Relaxed structures from a DFT study of S on P's site at the intrinsic stacking fault on (111) in GaP (F-43m)

They can include metastable forms, forms that only their symmetry keeps from distorting, and reference structures, such as a clean host or a free molecule. Many lattices were held, and may come from another functional. Learned potentials proposed many of the starting structures, and made any amorphous part.

A periodic cell with the fault and a point defect at one site (96 Ga, 95 P and 1 S atoms, charge +1), relaxed in r2SCAN:
192
Lattice="11.5961 -6.695 0 0 13.3901 0 0 0 25.2799" pbc="T T T"
P 5.802 -3.348 2.35
P 9.666 -3.348 2.349
P 0.002 0 2.349
P 3.868 0 2.348
P 7.733 0 2.347
P 1.935 3.347 2.348
P 5.799 3.347 2.349
P 9.666 3.348 2.348
P 0.003 6.696 2.349
P 3.868 6.695 2.347
P 7.733 6.695 2.349
P 1.935 10.043 2.349
Ga 7.735 -4.464 3.134
Ga 1.935 -1.116 3.132
Ga 5.801 -1.116 3.131
Ga 9.666 -1.115 3.131
Ga 0.003 2.232 3.132
Ga 3.866 2.231 3.134
Ga 7.733 2.231 3.131
Ga 1.936 5.58 3.131
Ga 5.8 5.579 3.131
Ga 9.666 5.579 3.131
Ga 0.003 8.929 3.134
Ga 3.868 8.926 3.131
P 7.732 -4.464 5.508
P 1.934 -1.116 5.505
P 5.8 -1.117 5.502
P 9.664 -1.114 5.502
P 0 2.233 5.505
P 3.865 2.231 5.508
P 7.73 2.23 5.502
P 1.934 5.581 5.502
P 5.797 5.579 5.502
P 9.662 5.579 5.505
P 0.001 8.928 5.507
P 3.867 8.926 5.502
Ga 9.666 -5.58 6.284
Ga 3.869 -2.233 6.283
Ga 7.733 -2.23 6.287
Ga 1.931 1.115 6.284
Ga 5.799 1.114 6.287
Ga 9.662 1.117 6.287
Ga 0.001 4.468 6.283
Ga 3.865 4.464 6.287
Ga 7.728 4.461 6.283
Ga 1.935 7.812 6.287
Ga 5.798 7.809 6.287
Ga 0 11.161 6.284
P 9.651 -5.573 8.67
P 7.729 -2.23 8.657
P 11.595 -2.225 8.654
P 1.941 1.122 8.67
P 5.798 1.114 8.657
P 9.661 1.114 8.657
P 3.864 4.465 8.657
P 7.723 4.459 8.654
P 11.594 4.451 8.67
P 1.933 7.81 8.657
P 5.795 7.81 8.657
P 3.869 11.155 8.654
Ga 11.595 -6.695 9.364
Ga 9.664 -3.334 9.445
Ga 3.874 -0.009 9.445
Ga 9.649 3.342 9.445
Ga 1.929 3.361 9.444
Ga 7.719 6.686 9.445
Ga 1.944 10.038 9.445
Ga 5.801 -3.35 9.451
Ga 7.729 0 9.453
Ga 5.792 3.344 9.451
Ga -0.001 6.7 9.451
Ga 3.864 6.695 9.453
P 9.673 -3.341 11.825
P 3.862 -0.014 11.825
P 7.728 -0.001 11.832
P 11.594 0.002 11.83
P 5.793 3.345 11.83
P 1.918 3.353 11.824
P 9.649 3.354 11.825
P 3.863 6.694 11.832
P 7.728 6.681 11.825
S 11.593 6.695 11.833
P 1.941 10.049 11.825
P 5.798 10.041 11.83
Ga 7.725 -2.232 12.638
Ga 11.594 -2.22 12.647
Ga 5.797 1.118 12.638
Ga 9.662 1.112 12.638
Ga 3.866 4.463 12.638
Ga 7.718 4.457 12.647
Ga 1.929 7.808 12.638
Ga 5.794 7.813 12.638
Ga 3.873 11.152 12.647
Ga 2.003 1.157 12.658
Ga 11.593 4.38 12.658
Ga 9.587 7.853 12.658
P 3.868 -2.235 15.014
P 7.73 -2.233 15.008
P 11.595 -2.228 15.014
P 1.928 1.113 15.012
P 5.796 1.114 15.009
P 9.662 1.115 15.008
P 3.863 4.463 15.009
P 7.725 4.46 15.014
P 11.595 4.466 15.011
P 1.931 7.811 15.008
P 5.797 7.81 15.008
P 9.665 7.809 15.011
Ga 9.663 -3.339 15.806
Ga 3.872 -0.006 15.806
Ga 7.73 -0.001 15.805
Ga 5.792 3.344 15.808
Ga 9.654 3.343 15.806
Ga 1.931 3.356 15.806
Ga -0.001 6.7 15.808
Ga 3.864 6.695 15.805
Ga 7.722 6.689 15.806
Ga 11.594 6.694 15.808
Ga 1.94 10.038 15.806
Ga 5.802 10.039 15.808
P 5.798 -3.348 18.167
P 9.663 -3.35 18.165
P 0 -0.001 18.164
P 3.865 0.001 18.165
P 7.731 -0.001 18.165
P 1.934 3.345 18.165
P 5.798 3.347 18.167
P 9.665 3.347 18.165
P 0 6.694 18.167
P 3.866 6.694 18.165
P 7.732 6.696 18.165
P 1.931 10.042 18.165
Ga 7.73 -4.463 18.958
Ga 1.935 -1.118 18.956
Ga 5.799 -1.116 18.956
Ga 9.663 -1.116 18.956
Ga 0 2.233 18.956
Ga 3.867 2.232 18.957
Ga 7.731 2.231 18.955
Ga 1.933 5.579 18.955
Ga 5.798 5.579 18.956
Ga 9.662 5.577 18.956
Ga 0 8.925 18.958
Ga 3.866 8.925 18.956
P 7.733 -4.464 21.32
P 1.934 -1.116 21.318
P 5.8 -1.116 21.319
P 9.666 -1.118 21.319
P 0.002 2.23 21.319
P 3.868 2.231 21.32
P 7.734 2.231 21.319
P 1.935 5.578 21.319
P 5.801 5.579 21.319
P 9.667 5.579 21.319
P 0.002 8.926 21.32
P 3.867 8.926 21.319
Ga 9.666 -5.579 22.108
Ga 3.867 -2.232 22.108
Ga 7.733 -2.232 22.108
Ga 1.936 1.116 22.108
Ga 5.801 1.116 22.107
Ga 9.666 1.115 22.107
Ga 0.002 4.462 22.107
Ga 3.868 4.463 22.107
Ga 7.734 4.463 22.108
Ga 1.935 7.81 22.107
Ga 5.8 7.811 22.108
Ga 0.003 11.157 22.108
P 9.667 -5.58 24.474
P 3.868 -2.232 24.474
P 7.734 -2.232 24.473
P 1.936 1.115 24.473
P 5.801 1.116 24.473
P 9.667 1.115 24.473
P 0.003 4.463 24.474
P 3.869 4.463 24.473
P 7.734 4.463 24.474
P 1.936 7.81 24.473
P 5.801 7.811 24.473
P 0.003 11.158 24.474
Ga 5.802 -3.348 25.26
Ga 9.667 -3.348 25.259
Ga 0.003 0 25.26
Ga 3.869 0 25.259
Ga 7.734 0 25.259
Ga 1.936 3.347 25.259
Ga 5.801 3.347 25.26
Ga 9.667 3.347 25.259
Ga 0.003 6.695 25.26
Ga 3.869 6.695 25.259
Ga 7.734 6.695 25.259
Ga 1.936 10.042 25.259

A periodic cell with the fault and a point defect at one site (96 Ga, 95 P and 1 S atoms, charge +1), relaxed in r2SCAN:
192
Lattice="11.5961 -6.695 0 0 13.3901 0 0 0 25.2799" pbc="T T T"
P 5.8 -3.345 2.349
P 9.665 -3.345 2.348
P 3.868 0.003 2.35
P 7.733 0.002 2.35
P 1.935 3.349 2.349
P 5.801 3.35 2.349
P 9.666 3.35 2.349
P 0.002 6.697 2.349
P 3.868 6.697 2.349
P 7.733 6.697 2.349
P 1.935 10.044 2.348
P 0.003 0.003 2.35
Ga 7.733 -4.461 3.135
Ga 1.936 -1.114 3.135
Ga 5.8 -1.113 3.135
Ga 9.666 -1.114 3.136
Ga 0.002 2.235 3.135
Ga 3.868 2.234 3.136
Ga 7.733 2.234 3.136
Ga 1.935 5.581 3.135
Ga 5.8 5.582 3.136
Ga 9.666 5.581 3.135
Ga 0.002 8.929 3.135
Ga 3.867 8.929 3.135
P 7.734 -4.463 5.504
P 1.936 -1.115 5.505
P 5.801 -1.115 5.504
P 9.667 -1.115 5.504
P 0.003 2.233 5.505
P 3.869 2.233 5.505
P 7.733 2.232 5.505
P 1.936 5.58 5.504
P 5.801 5.58 5.505
P 9.667 5.58 5.503
P 0.003 8.928 5.504
P 3.868 8.928 5.504
Ga 9.667 -5.579 6.288
Ga 3.869 -2.23 6.289
Ga 7.734 -2.231 6.287
Ga 1.936 1.117 6.285
Ga 5.801 1.115 6.289
Ga 9.666 1.117 6.288
Ga 0.004 4.464 6.289
Ga 3.867 4.465 6.289
Ga 7.734 4.464 6.287
Ga 1.936 7.812 6.287
Ga 5.801 7.812 6.288
Ga 0.003 11.16 6.288
P 9.665 -5.58 8.66
P 3.867 -2.233 8.66
P 7.732 -2.232 8.656
P 1.934 1.115 8.66
P 5.8 1.115 8.661
P 9.665 1.115 8.657
P 0.002 4.463 8.661
P 3.867 4.463 8.661
P 7.734 4.463 8.656
P 1.935 7.809 8.656
P 5.8 7.809 8.657
P 0.002 11.157 8.659
Ga 5.801 -3.349 9.446
Ga 9.663 -3.347 9.444
Ga 0.002 -0.001 9.443
Ga 3.866 -0.001 9.444
Ga 7.734 -0.001 9.446
Ga 1.934 3.346 9.444
Ga 5.802 3.348 9.444
Ga 9.665 3.346 9.446
Ga 0.002 6.696 9.446
Ga 3.868 6.695 9.446
Ga 7.732 6.694 9.446
Ga 1.935 10.039 9.444
P 9.658 -3.347 11.827
P 3.876 -0.007 11.842
P 7.732 -0.003 11.829
P 5.803 3.349 11.826
P 9.663 3.344 11.829
P 1.933 3.358 11.842
P 0 6.693 11.829
P 3.865 6.694 11.829
P 7.729 6.693 11.829
P 11.586 6.688 11.841
P 1.932 10.034 11.827
P 5.798 10.039 11.829
Ga 1.934 1.115 12.537
Ga 9.652 -5.573 12.619
Ga 7.727 -2.232 12.625
Ga 11.584 -2.23 12.62
Ga 5.809 1.122 12.619
Ga 9.663 1.113 12.624
Ga 3.878 4.466 12.62
Ga 7.735 4.463 12.626
Ga 1.932 7.804 12.626
Ga 5.797 7.808 12.624
Ga 0.001 11.144 12.619
Ga 3.863 11.144 12.619
P 9.66 -5.568 14.999
P 7.727 -2.232 15.004
P 11.584 -2.24 15
S 1.931 1.113 15.004
P 5.797 1.126 14.999
P 9.662 1.114 15.002
P 3.875 4.455 15
P 7.732 4.463 15.005
P 1.931 7.807 15.004
P 5.796 7.809 15.002
P 0.009 11.15 14.998
P 3.853 11.15 14.999
Ga 9.652 -3.344 15.815
Ga 3.937 -0.045 15.826
Ga 7.733 -0.004 15.805
Ga 9.658 3.344 15.805
Ga 1.931 3.43 15.827
Ga 5.807 3.351 15.815
Ga -0.001 6.698 15.805
Ga 3.863 6.697 15.805
Ga 7.725 6.691 15.805
Ga 11.521 6.651 15.825
Ga 1.931 10.03 15.814
Ga 5.8 10.039 15.805
P 9.655 -3.345 18.171
P 0.007 0.004 18.168
P 3.853 0.004 18.169
P 7.727 0.002 18.165
P 11.592 -0.004 18.165
P 1.93 3.335 18.169
P 9.664 3.346 18.165
P 5.801 3.35 18.17
P 3.864 6.691 18.165
P 7.729 6.697 18.165
P 1.93 10.035 18.17
P 5.792 10.041 18.165
Ga 11.582 -4.458 18.962
Ga 5.8 -1.119 18.956
Ga 9.658 -1.113 18.962
Ga 3.874 2.237 18.962
Ga 7.733 2.231 18.962
Ga 11.592 2.227 18.962
Ga 1.93 5.584 18.956
Ga 5.798 5.582 18.962
Ga 9.656 5.576 18.956
Ga 3.864 8.922 18.962
Ga 7.724 8.926 18.962
Ga 1.93 12.26 18.963
P 7.727 -4.462 21.322
P 11.595 -4.463 21.32
P 1.931 -1.114 21.321
P 5.792 -1.113 21.318
P 9.66 -1.114 21.322
P 3.863 2.232 21.321
P 7.731 2.233 21.322
P 11.594 2.231 21.322
P 1.931 5.575 21.317
P 5.798 5.581 21.322
P 9.666 5.582 21.317
P 3.864 8.926 21.322
Ga 9.66 -5.577 22.111
Ga 7.727 -2.23 22.11
Ga 11.593 -2.23 22.111
Ga 1.931 1.117 22.112
Ga 5.798 1.117 22.111
Ga 9.662 1.117 22.114
Ga 3.866 4.465 22.112
Ga 7.732 4.466 22.11
Ga 11.594 4.462 22.111
Ga 1.931 7.809 22.11
Ga 5.796 7.811 22.114
Ga 3.863 11.157 22.111
P 9.665 -5.577 24.474
P 3.865 -2.229 24.474
P 7.729 -2.228 24.473
P 1.933 1.118 24.475
P 5.798 1.118 24.474
P 9.664 1.118 24.476
P 0 4.465 24.474
P 3.866 4.465 24.474
P 7.733 4.467 24.473
P 1.933 7.811 24.473
P 5.799 7.813 24.477
P 0.001 11.161 24.474
Ga 5.798 -3.345 25.264
Ga 9.663 -3.345 25.262
Ga 0.001 0.002 25.264
Ga 3.866 0.002 25.264
Ga 7.731 0.002 25.264
Ga 1.933 3.35 25.263
Ga 9.665 3.35 25.263
Ga 5.8 3.351 25.263
Ga 0 6.697 25.263
Ga 3.866 6.697 25.263
Ga 7.732 6.698 25.263
Ga 1.933 10.043 25.261

A periodic cell with the fault and a point defect at one site (96 Ga, 95 P and 1 S atoms, charge +1), relaxed in r2SCAN:
192
Lattice="11.5961 -6.695 0 0 13.3901 0 0 0 25.2799" pbc="T T T"
P 5.8 -3.348 2.346
P 0 0 2.348
P 3.868 0 2.349
P 7.733 0 2.346
P 1.934 3.349 2.349
P 9.665 3.347 2.346
P 0.001 6.697 2.346
P 3.867 6.697 2.346
P 7.731 6.696 2.346
P 9.666 -3.347 2.352
P 5.799 3.348 2.352
P 1.934 10.044 2.351
Ga 7.732 -4.464 3.131
Ga 1.934 -1.112 3.127
Ga 5.803 -1.117 3.128
Ga 9.666 -1.114 3.131
Ga 0.004 2.231 3.127
Ga 3.864 2.231 3.127
Ga 7.733 2.231 3.131
Ga 1.935 5.583 3.128
Ga 5.799 5.581 3.131
Ga 9.662 5.578 3.128
Ga 0.001 8.928 3.131
Ga 3.868 8.928 3.131
P 7.73 -4.464 5.503
P 11.587 -4.458 5.513
P 5.804 -1.119 5.5
P 9.664 -1.115 5.503
P 3.875 2.237 5.513
P 7.733 2.231 5.503
P 1.933 5.585 5.5
P 5.799 5.58 5.503
P 9.659 5.576 5.5
P 0 8.926 5.503
P 3.867 8.925 5.503
P 1.933 12.263 5.513
Ga 1.933 1.116 6.205
Ga 3.878 -2.236 6.284
Ga 7.736 -2.234 6.292
Ga 5.808 1.107 6.284
Ga 9.664 1.116 6.293
Ga 0.003 4.476 6.284
Ga 3.863 4.476 6.284
Ga 7.728 4.461 6.291
Ga 11.584 4.459 6.285
Ga 1.934 7.816 6.292
Ga 5.799 7.81 6.293
Ga 9.654 7.802 6.285
P 9.663 -5.569 8.654
P 7.728 -2.232 8.659
P 11.586 -2.238 8.653
S 1.932 1.115 8.662
P 5.797 1.126 8.653
P 9.662 1.115 8.66
P 3.874 4.457 8.653
P 7.732 4.463 8.658
P 1.932 7.808 8.659
P 5.797 7.81 8.66
P 0.009 11.153 8.653
P 3.855 11.152 8.653
Ga 5.802 -3.349 9.465
Ga 9.654 -3.343 9.471
Ga 3.937 -0.042 9.488
Ga 7.733 -0.004 9.464
Ga 9.659 3.347 9.464
Ga 1.933 3.43 9.488
Ga 5.807 3.352 9.471
Ga 0 6.698 9.465
Ga 3.863 6.698 9.464
Ga 7.728 6.691 9.464
Ga 11.524 6.653 9.488
Ga 1.932 10.031 9.471
P 9.658 -3.346 11.839
P 0.001 0.001 11.84
P 3.86 0.001 11.84
P 7.729 -0.001 11.835
P 11.595 -0.001 11.836
P 1.931 3.342 11.84
P 5.8 3.349 11.839
P 9.662 3.347 11.835
P 3.864 6.694 11.835
P 7.729 6.694 11.835
P 1.931 10.037 11.839
P 5.796 10.042 11.836
Ga 7.725 -2.23 12.64
Ga 11.586 -2.229 12.638
Ga 1.931 1.115 12.642
Ga 5.803 1.12 12.638
Ga 9.661 1.115 12.637
Ga 3.871 4.466 12.638
Ga 7.733 4.465 12.64
Ga 1.931 7.805 12.64
Ga 5.796 7.81 12.637
Ga 9.654 7.815 12.638
Ga -0.001 11.148 12.638
Ga 3.863 11.149 12.638
P 3.864 -2.231 15.008
P 7.73 -2.232 15.01
P 1.931 1.115 15.008
P 5.797 1.115 15.008
P 9.662 1.116 15.008
P -0.001 4.463 15.008
P 3.864 4.463 15.008
P 7.73 4.463 15.009
P 11.595 4.463 15.008
P 1.932 7.811 15.01
P 5.797 7.81 15.008
P 9.662 7.81 15.008
Ga 5.798 -3.348 15.802
Ga 9.662 -3.348 15.801
Ga 3.866 -0.001 15.802
Ga 7.731 -0.001 15.802
Ga 11.595 0.001 15.802
Ga 1.932 3.349 15.802
Ga 5.797 3.347 15.801
Ga 9.662 3.347 15.802
Ga 3.864 6.696 15.802
Ga 7.729 6.694 15.802
Ga 11.593 6.694 15.802
Ga 1.932 10.042 15.801
P 5.797 -3.347 18.164
P 9.664 -3.347 18.163
P 0 0.001 18.164
P 3.865 0.001 18.164
P 7.73 0.001 18.164
P 1.932 3.348 18.164
P 5.798 3.348 18.163
P 9.663 3.348 18.164
P 0 6.695 18.164
P 3.865 6.695 18.164
P 7.731 6.696 18.164
P 1.932 10.043 18.163
Ga 7.731 -4.463 18.952
Ga 1.933 -1.116 18.952
Ga 5.798 -1.115 18.952
Ga 9.663 -1.116 18.952
Ga 0 2.233 18.952
Ga 3.866 2.233 18.952
Ga 7.731 2.232 18.951
Ga 1.933 5.58 18.952
Ga 5.798 5.58 18.951
Ga 9.663 5.58 18.952
Ga 0 8.927 18.951
Ga 3.865 8.927 18.952
P 7.732 -4.462 21.317
P 1.934 -1.114 21.318
P 5.799 -1.115 21.319
P 9.665 -1.115 21.317
P 0.001 2.233 21.318
P 3.866 2.233 21.318
P 7.732 2.233 21.317
P 1.934 5.58 21.319
P 5.799 5.58 21.317
P 9.665 5.58 21.319
P 0.001 8.928 21.317
P 3.866 8.928 21.317
Ga 9.664 -5.578 22.104
Ga 3.866 -2.23 22.104
Ga 7.733 -2.231 22.104
Ga 1.934 1.117 22.104
Ga 5.799 1.117 22.104
Ga 9.664 1.117 22.103
Ga 0.001 4.464 22.104
Ga 3.867 4.465 22.104
Ga 7.732 4.464 22.105
Ga 1.934 7.813 22.104
Ga 5.799 7.812 22.103
Ga 0.001 11.159 22.104
P 9.665 -5.578 24.473
P 3.867 -2.23 24.473
P 7.734 -2.231 24.473
P 1.935 1.117 24.473
P 5.8 1.117 24.473
P 9.665 1.117 24.471
P 0.002 4.464 24.473
P 3.867 4.465 24.473
P 7.732 4.464 24.473
P 1.935 7.813 24.473
P 5.8 7.812 24.471
P 0.002 11.16 24.473
Ga 5.801 -3.347 25.255
Ga 9.667 -3.347 25.258
Ga 0.002 0.001 25.255
Ga 3.868 0.001 25.255
Ga 7.734 0.001 25.256
Ga 1.935 3.349 25.255
Ga 5.799 3.348 25.259
Ga 9.665 3.348 25.256
Ga 0.002 6.697 25.255
Ga 3.868 6.697 25.256
Ga 7.732 6.696 25.256
Ga 1.935 10.046 25.258

A periodic cell with the fault and a point defect at one site (96 Ga, 95 P and 1 S atoms, charge +1), relaxed in r2SCAN:
192
Lattice="11.5961 -6.695 0 0 13.3901 0 0 0 25.2799" pbc="T T T"
P 5.797 -3.347 2.35
P 9.664 -3.348 2.351
P 0 0 2.351
P 3.866 0 2.351
P 7.731 0 2.353
P 1.933 3.347 2.351
P 5.8 3.348 2.35
P 9.664 3.347 2.351
P 0.001 6.693 2.35
P 3.866 6.695 2.353
P 7.731 6.695 2.351
P 1.933 10.042 2.351
Ga 7.73 -4.463 3.139
Ga 1.934 -1.116 3.14
Ga 5.798 -1.116 3.141
Ga 9.664 -1.116 3.141
Ga 0 2.232 3.14
Ga 3.867 2.232 3.139
Ga 7.732 2.232 3.141
Ga 1.933 5.579 3.141
Ga 5.799 5.579 3.141
Ga 9.664 5.579 3.14
Ga 0.001 8.925 3.139
Ga 3.866 8.927 3.141
P 7.732 -4.463 5.505
P 1.934 -1.116 5.506
P 5.799 -1.116 5.506
P 9.665 -1.116 5.507
P 0.001 2.232 5.506
P 3.867 2.232 5.505
P 7.732 2.232 5.506
P 1.934 5.579 5.506
P 5.8 5.579 5.507
P 9.665 5.579 5.506
P 0.002 8.926 5.505
P 3.867 8.927 5.507
Ga 9.664 -5.579 6.291
Ga 3.867 -2.231 6.293
Ga 7.733 -2.232 6.292
Ga 1.935 1.116 6.291
Ga 5.8 1.115 6.292
Ga 9.665 1.116 6.292
Ga 0.002 4.463 6.293
Ga 3.867 4.463 6.292
Ga 7.733 4.464 6.293
Ga 1.935 7.811 6.292
Ga 5.8 7.81 6.292
Ga 0.002 11.158 6.291
P 9.665 -5.579 8.659
P 3.867 -2.231 8.661
P 7.733 -2.232 8.659
P 1.935 1.116 8.659
P 5.8 1.115 8.659
P 9.665 1.116 8.659
P 0.002 4.462 8.661
P 3.867 4.463 8.659
P 7.734 4.464 8.661
P 1.935 7.811 8.659
P 5.8 7.81 8.659
P 0.002 11.158 8.659
Ga 5.8 -3.348 9.448
Ga 9.665 -3.348 9.45
Ga 0.002 0 9.445
Ga 3.867 0.001 9.449
Ga 7.733 0 9.448
Ga 1.935 3.347 9.45
Ga 5.8 3.347 9.447
Ga 9.666 3.348 9.45
Ga 0.002 6.695 9.447
Ga 3.868 6.695 9.448
Ga 7.733 6.696 9.45
Ga 1.934 10.043 9.45
P 5.8 -3.348 11.829
P 9.665 -3.348 11.833
P 0.001 0 11.83
P 3.867 0.001 11.833
P 7.732 0 11.829
P 1.935 3.347 11.833
P 5.799 3.347 11.829
P 9.666 3.347 11.833
P 0.002 6.695 11.829
P 3.867 6.695 11.829
P 7.733 6.695 11.833
P 1.933 10.043 11.833
Ga 9.666 -5.58 12.619
Ga 3.868 -2.232 12.618
Ga 7.731 -2.231 12.62
Ga 1.933 1.115 12.619
Ga 5.801 1.116 12.62
Ga 9.665 1.114 12.62
Ga 0.001 4.464 12.618
Ga 3.868 4.464 12.62
Ga 7.731 4.463 12.618
Ga 1.934 7.81 12.62
Ga 5.798 7.811 12.62
Ga 0.001 11.16 12.619
P 9.654 -5.573 15.014
P 3.872 -2.235 15
P 7.731 -2.23 15.002
P 1.943 1.122 15.014
P 5.8 1.116 15.002
P 9.664 1.115 15.002
P 0.001 4.47 15
P 3.867 4.464 15.002
P 7.726 4.46 15
P 1.934 7.81 15.002
P 5.798 7.811 15.002
P 0.001 11.147 15.014
Ga 0.001 0 15.708
Ga 5.804 -3.35 15.794
Ga 9.667 -3.334 15.786
Ga 3.877 -0.009 15.786
Ga 7.732 0.001 15.793
Ga 5.794 3.345 15.794
Ga 9.652 3.343 15.786
Ga 1.931 3.361 15.786
Ga 0.001 6.701 15.794
Ga 3.867 6.695 15.793
Ga 7.722 6.686 15.786
Ga 1.946 10.038 15.786
P 9.653 -3.353 18.154
P 5.795 -3.347 18.161
S -0.001 0 18.161
P 3.865 0.011 18.154
P 7.73 0 18.16
P 1.942 3.342 18.154
P 5.799 3.348 18.161
P 9.672 3.341 18.154
P -0.001 6.693 18.161
P 3.865 6.695 18.16
P 7.73 6.706 18.154
P 1.922 10.037 18.154
Ga 7.721 -4.458 18.967
Ga 2.005 -1.158 18.983
Ga 5.8 -1.119 18.96
Ga 9.664 -1.112 18.96
Ga 3.873 2.237 18.967
Ga 7.726 2.23 18.96
Ga -0.001 2.315 18.983
Ga 9.59 5.537 18.984
Ga 1.931 5.583 18.959
Ga 5.795 5.576 18.96
Ga -0.001 8.917 18.967
Ga 3.868 8.925 18.96
P 7.724 -4.461 21.325
P 11.595 -4.476 21.326
P 1.921 -1.11 21.327
P 5.796 -1.114 21.32
P 9.661 -1.118 21.32
P 3.87 2.234 21.325
P 7.732 2.231 21.32
P 1.933 5.577 21.32
P 5.798 5.581 21.321
P 9.673 5.585 21.327
P -0.001 8.92 21.325
P 3.862 8.926 21.32
Ga 9.65 -5.572 22.121
Ga 3.869 -2.235 22.112
Ga 7.728 -2.229 22.117
Ga 1.944 1.123 22.121
Ga 5.801 1.115 22.118
Ga 9.661 1.112 22.117
Ga -0.001 4.468 22.111
Ga 3.866 4.466 22.117
Ga 7.725 4.46 22.112
Ga 1.934 7.807 22.117
Ga 5.793 7.81 22.117
Ga -0.001 11.144 22.121
P 9.663 -5.58 24.479
P 3.862 -2.23 24.473
P 7.729 -2.231 24.478
P 1.933 1.116 24.479
P 5.8 1.116 24.478
P 9.663 1.113 24.478
P 0 4.459 24.473
P 3.867 4.464 24.478
P 7.734 4.465 24.473
P 1.933 7.808 24.478
P 5.796 7.811 24.478
P 0 11.157 24.479
Ga 5.796 -3.347 25.266
Ga 9.662 -3.346 25.268
Ga 0 0 25.269
Ga 3.868 0 25.268
Ga 7.731 -0.001 25.271
Ga 1.934 3.349 25.268
Ga 5.8 3.348 25.266
Ga 9.663 3.344 25.268
Ga 0 6.692 25.266
Ga 3.866 6.694 25.271
Ga 7.728 6.695 25.268
Ga 1.933 10.039 25.268
